Relaxed structures: P3121 GaPO4(10-10) on P42/mnm SnO2(101)

1 cell of GaPO4(10-10) on 2 of SnO2(101), with [1-210] along [010]; the film is strained by +3.9% and −1.9% in the plane and −0.7% along its normal. The learned potential PET-MAD placed the film on the substrate, for up to three pairs of terminations. DFT then relaxed up to 6 Å on each side of the interface, with the rest of the substrate held and the rest of the film rigid, and the same atoms of each slab alone.

The interface (15 Ga, 116 O, 15 P and 28 Sn atoms), relaxed in r2SCAN+rVV10:
174
Lattice="4.7519 0 0 0 11.4633 0 0 0 56" pbc="T T F"
O 0.876 0.989 7.33
O 1.494 3.851 7.329
O 0.876 6.72 7.33
O 1.494 9.583 7.329
Sn 2.195 2.227 8.203
Sn 0.182 5.092 8.203
Sn 2.195 7.959 8.203
Sn 0.182 10.824 8.203
O 3.286 0.513 8.901
O 3.84 3.379 8.903
O 3.286 6.245 8.901
O 3.84 9.11 8.903
O 1.455 2.027 10.084
O 0.92 4.892 10.085
O 1.455 7.759 10.084
O 0.92 10.623 10.085
Sn 2.407 0.357 10.81
Sn 4.72 3.222 10.811
Sn 2.407 6.088 10.81
Sn 4.72 8.953 10.811
O 3.825 1.568 11.631
O 3.3 4.433 11.629
O 3.825 7.3 11.631
O 3.3 10.165 11.629
O 1.452 0.232 12.658
O 0.923 3.098 12.658
O 1.452 5.964 12.658
O 0.923 8.829 12.658
Sn 0 1.436 13.47
Sn 2.376 4.302 13.47
Sn 0 7.168 13.47
Sn 2.376 10.034 13.47
O 3.3 2.64 14.282
O 3.828 5.506 14.282
O 3.3 8.372 14.282
O 3.828 11.238 14.282
O 0.923 1.306 15.315
O 1.452 4.172 15.315
O 0.923 7.037 15.315
O 1.452 9.903 15.315
Sn 2.376 2.51 16.127
Sn 0 5.376 16.127
Sn 2.376 8.242 16.127
Sn 0 11.107 16.127
O 3.3 0.848 16.939
O 3.828 3.714 16.939
O 3.3 6.58 16.939
O 3.828 9.446 16.939
O 1.452 2.38 17.972
O 0.923 5.246 17.972
O 1.452 8.111 17.972
O 0.923 10.977 17.972
Sn 2.376 0.718 18.784
Sn 0 3.584 18.784
Sn 2.376 6.45 18.784
Sn 0 9.316 18.784
O 3.828 1.922 19.597
O 3.3 4.788 19.597
O 3.828 7.654 19.597
O 3.3 10.52 19.597
O 1.447 0.579 20.626
O 0.931 3.449 20.601
O 1.445 6.323 20.632
O 0.918 9.189 20.639
Sn 0.034 1.797 21.433
Sn 2.365 4.654 21.427
Sn 2.346 10.392 21.447
Sn 0.024 7.537 21.456
O 3.286 2.959 22.135
O 3.821 0.121 22.177
O 3.789 5.923 22.246
O 3.297 8.734 22.238
O 1.424 4.443 23.224
O 0.886 1.631 23.347
O 0.945 7.392 23.363
O 1.438 10.265 23.366
Sn 2.511 2.779 24.01
Sn 4.687 5.645 24.054
Sn 2.49 8.596 24.105
Sn 4.541 11.412 24.061
O 3.802 4.046 24.771
O 3.232 1.179 24.922
O 3.846 9.79 24.953
O 3.382 7.046 25.104
O 1.183 5.639 25.687
P 0.692 4.926 26.949
Ga 2.95 6.756 26.926
O 1.201 3.448 27.046
O 1.616 8.194 27.073
O 3.959 5.111 27.158
O 1.592 5.592 28.069
O 4.167 7.497 28.179
P 0.694 8.319 28.304
O 0.269 9.775 28.618
Ga 1.729 3.535 28.842
O 4.69 3.799 29.303
O 1.543 7.91 29.553
O 2.154 1.958 29.666
O 2.558 10.979 30.105
Ga 4.233 10.254 30.207
O 2.621 4.744 30.28
P 4.168 4.479 30.545
O 0.325 0.399 30.617
P 1.816 0.758 30.588
Ga 1.709 6.476 30.61
O 0.012 5.836 30.875
O 4.055 8.801 31.374
O 4.422 3.494 31.665
O 2.193 1.153 32.041
O 2.309 7.121 32.219
Ga 3.157 2.619 32.565
P 3.168 8.349 32.565
O 2.306 9.574 32.916
O 2.197 4.088 33.092
O 4.072 7.907 33.724
O 4.171 1.929 33.913
O 0.19 4.953 34.249
O 4.733 10.938 34.27
P 1.646 4.525 34.455
Ga 1.658 10.257 34.476
P 4.021 0.712 34.842
Ga 4.04 6.439 34.821
O 2.564 0.28 35.045
O 2.362 5.758 35.032
O 1.793 3.302 35.376
O 1.697 8.79 35.571
O 4.569 1.153 36.205
O 4.685 7.121 36.384
Ga 0.781 2.619 36.73
P 0.792 8.349 36.73
O 4.682 9.574 37.081
O 4.573 4.088 37.256
O 1.696 7.907 37.888
O 1.795 1.929 38.077
O 2.566 4.953 38.414
O 2.357 10.938 38.434
P 4.022 4.525 38.62
Ga 4.034 10.257 38.64
P 1.645 0.712 39.007
Ga 1.663 6.439 38.986
O 0.188 0.28 39.21
O 4.738 5.758 39.196
O 4.169 3.302 39.541
O 4.073 8.79 39.736
O 2.193 1.153 40.37
O 2.309 7.121 40.548
Ga 3.157 2.619 40.894
P 3.168 8.349 40.894
O 2.306 9.574 41.246
O 2.197 4.088 41.421
O 4.073 7.926 42.063
O 4.143 1.859 42.238
O 4.668 10.86 42.474
O 0.206 4.952 42.609
P 1.661 4.522 42.801
Ga 1.551 10.067 42.83
P 4.014 0.619 43.11
Ga 4.079 6.476 43.216
O 2.494 0.312 43.422
O 2.436 5.696 43.38
O 1.769 3.298 43.73
O 1.79 8.671 43.899
O 4.654 0.945 44.472
Ga 1.547 1.778 44.638
O 0.076 7.034 44.739
P 0.914 8.265 45.171
O 4.635 9.479 45.194
O 2.054 1.881 46.315
O 1.687 8.085 46.396
Ga 4.254 10.597 46.504
O 2.519 10.931 46.569
O 0.414 0.315 47.432
P 1.929 0.7 47.383
O 2.537 1.037 48.656

The strained slab of P3121 GaPO4(10-10) alone (15 Ga, 60 O and 15 P atoms), relaxed in r2SCAN+rVV10:
90
Lattice="4.7519 0 0 0 11.4633 0 0 0 36" pbc="T T F"
O 1.931 5.766 6.511
O 4.342 5.33 7.356
P 1.054 4.994 7.484
O 1.275 3.458 7.684
Ga 3.015 6.612 7.899
O 1.709 8.095 8.04
O 1.746 5.439 8.903
O 4.241 7.335 9.093
P 0.746 8.216 9.22
Ga 1.521 3.514 9.548
O 0.247 9.66 9.48
O 4.493 3.959 9.941
O 1.972 1.999 10.483
O 1.543 7.826 10.495
O 2.56 11.043 10.875
Ga 4.197 10.233 11.033
O 2.5 4.705 11.201
P 4.044 4.45 11.309
P 1.773 0.772 11.418
O 0.305 0.341 11.499
Ga 1.629 6.381 11.541
O 4.674 5.76 11.766
O 4.048 8.797 12.208
O 4.368 3.329 12.287
O 2.189 1.15 12.871
O 2.305 7.119 13.049
Ga 3.153 2.617 13.395
P 3.164 8.347 13.395
O 2.302 9.572 13.746
O 2.194 4.085 13.921
O 4.069 7.904 14.553
O 4.167 1.926 14.743
O 0.186 4.95 15.079
O 4.729 10.935 15.099
P 1.642 4.522 15.285
Ga 1.654 10.254 15.306
P 4.017 0.709 15.672
Ga 4.036 6.436 15.651
O 2.561 0.277 15.875
O 2.359 5.755 15.861
O 1.789 3.299 16.206
O 1.694 8.787 16.401
O 4.565 1.15 17.035
O 4.681 7.119 17.213
Ga 0.777 2.617 17.559
P 0.788 8.347 17.559
O 4.678 9.572 17.911
O 4.57 4.085 18.086
O 1.692 7.904 18.718
O 1.791 1.926 18.907
O 2.562 4.95 19.244
O 2.353 10.935 19.264
P 4.018 4.522 19.45
Ga 4.03 10.254 19.47
P 1.641 0.709 19.837
Ga 1.66 6.436 19.816
O 0.185 0.277 20.04
O 4.735 5.755 20.026
O 4.165 3.299 20.371
O 4.07 8.787 20.566
O 2.189 1.15 21.2
O 2.305 7.119 21.378
Ga 3.153 2.617 21.724
P 3.164 8.347 21.724
O 2.302 9.572 22.075
O 2.194 4.085 22.251
O 4.069 7.923 22.892
O 4.139 1.857 23.068
O 4.664 10.857 23.304
O 0.202 4.95 23.439
P 1.657 4.519 23.631
Ga 1.547 10.065 23.66
P 4.01 0.616 23.94
Ga 4.075 6.473 24.046
O 2.432 5.693 24.209
O 2.49 0.309 24.251
O 1.765 3.296 24.56
O 1.786 8.668 24.729
O 4.65 0.943 25.302
Ga 1.543 1.775 25.468
O 0.072 7.031 25.569
P 0.911 8.262 26.001
O 4.632 9.477 26.024
O 2.05 1.878 27.145
O 1.683 8.083 27.226
Ga 4.25 10.594 27.334
O 2.515 10.928 27.399
P 1.925 0.698 28.213
O 0.41 0.312 28.261
O 2.534 1.034 29.486
